Relaxed structures: AlP0.375Sb0.625/GaP0.25Sb0.75 on InP(001)

Each layer is strained to the substrate's lattice, and an alloy is one quasirandom cell.

A superlattice of the two layers (Al24Ga24P17Sb31), relaxed in r2SCAN:
96
Lattice="8.3226 0 0 0 8.3226 0 0 0 35.6386" pbc="T T T"
Al 0.216 4.027 0.714
Al 0.186 0.123 0.772
Al 3.952 4.144 0.808
Al 3.991 0.025 0.877
Sb 6.256 4.124 2.138
Sb 6.264 0.037 2.215
P 2.068 0.038 2.286
P 2.067 4.123 2.265
Al 2.147 6.238 3.531
Al 2.09 2.084 3.642
Al 6.125 6.223 3.71
Al 6.236 2.1 3.824
P 0.035 2.088 5.025
P 4.122 2.087 5.014
P 4.098 6.236 4.979
Sb 0.022 6.235 5.133
Al 4.135 0 6.297
Al 4.133 4.162 6.302
Al 0.006 0.203 6.495
Al 0.01 3.958 6.506
Sb 2.136 0.063 8.012
Sb 6.172 0.059 8.02
Sb 2.138 4.097 8.013
Sb 6.171 4.101 8.02
Al 2.082 6.238 9.508
Al 6.243 6.24 9.573
Al 2.246 2.084 9.694
Al 6.04 2.081 9.746
Sb 0.021 2.086 11.152
P 4.103 2.088 11.176
Sb 0.044 6.233 11.162
Sb 4.124 6.235 11.152
Al 4.015 0.159 12.593
Al 4.029 4.001 12.624
Al 0.175 0.004 12.763
Al 0.159 4.153 12.792
P 2.158 0.045 14.11
Sb 6.196 0.046 14.098
P 2.155 4.111 14.127
Sb 6.195 4.114 14.179
Al 2.256 6.245 15.36
Al 2.109 2.07 15.5
Al 6.006 6.281 15.656
Al 6.243 2.037 15.794
Sb 0.055 6.272 16.844
P 0.094 2.039 16.905
P 4.086 2.052 16.93
P 4.038 6.27 16.984
Ga 0.053 4.03 18.219
Ga 4.1 4.118 18.215
Ga 3.989 0.054 18.342
Ga 0.175 0.116 18.359
Sb 6.255 4.111 19.746
Sb 6.256 0.042 19.766
P 2.066 0.066 19.826
Sb 2.063 4.142 19.842
Ga 2.068 6.413 21.196
Ga 1.976 1.961 21.329
Ga 6.249 6.237 21.27
Ga 6.367 2.076 21.409
P 0.023 2.053 22.774
Sb 4.153 2.059 22.82
Sb 0.017 6.262 22.831
Sb 4.142 6.269 22.825
Ga 0.025 3.978 24.236
Ga 0 0.175 24.263
Ga 4.168 0.026 24.413
Ga 4.142 4.138 24.376
Sb 2.05 0.077 25.916
Sb 6.28 0.078 25.912
Sb 2.051 4.076 25.918
Sb 6.274 4.083 25.908
Ga 2.056 6.239 27.359
Ga 6.272 6.259 27.371
Ga 2.083 2.075 27.635
Ga 6.242 2.054 27.641
P 0.014 2.054 28.943
Sb 0.011 6.264 28.945
Sb 4.156 6.259 28.938
P 4.15 2.053 28.952
Ga 4.181 3.984 30.34
Ga 8.311 4.009 30.292
Ga 0.109 0.151 30.412
Ga 4.049 0.171 30.452
P 2.051 0.108 31.826
Sb 2.059 4.115 31.843
Sb 6.271 0.082 31.942
Sb 6.279 4.075 31.94
Ga 2.076 6.422 33.145
Ga 1.966 1.964 33.366
Ga 6.248 6.244 33.418
Ga 6.437 2.072 33.643
Sb 4.102 2.054 34.891
Sb 0.107 6.267 34.875
Sb 4.06 6.278 34.873
P 0.141 2.047 34.958
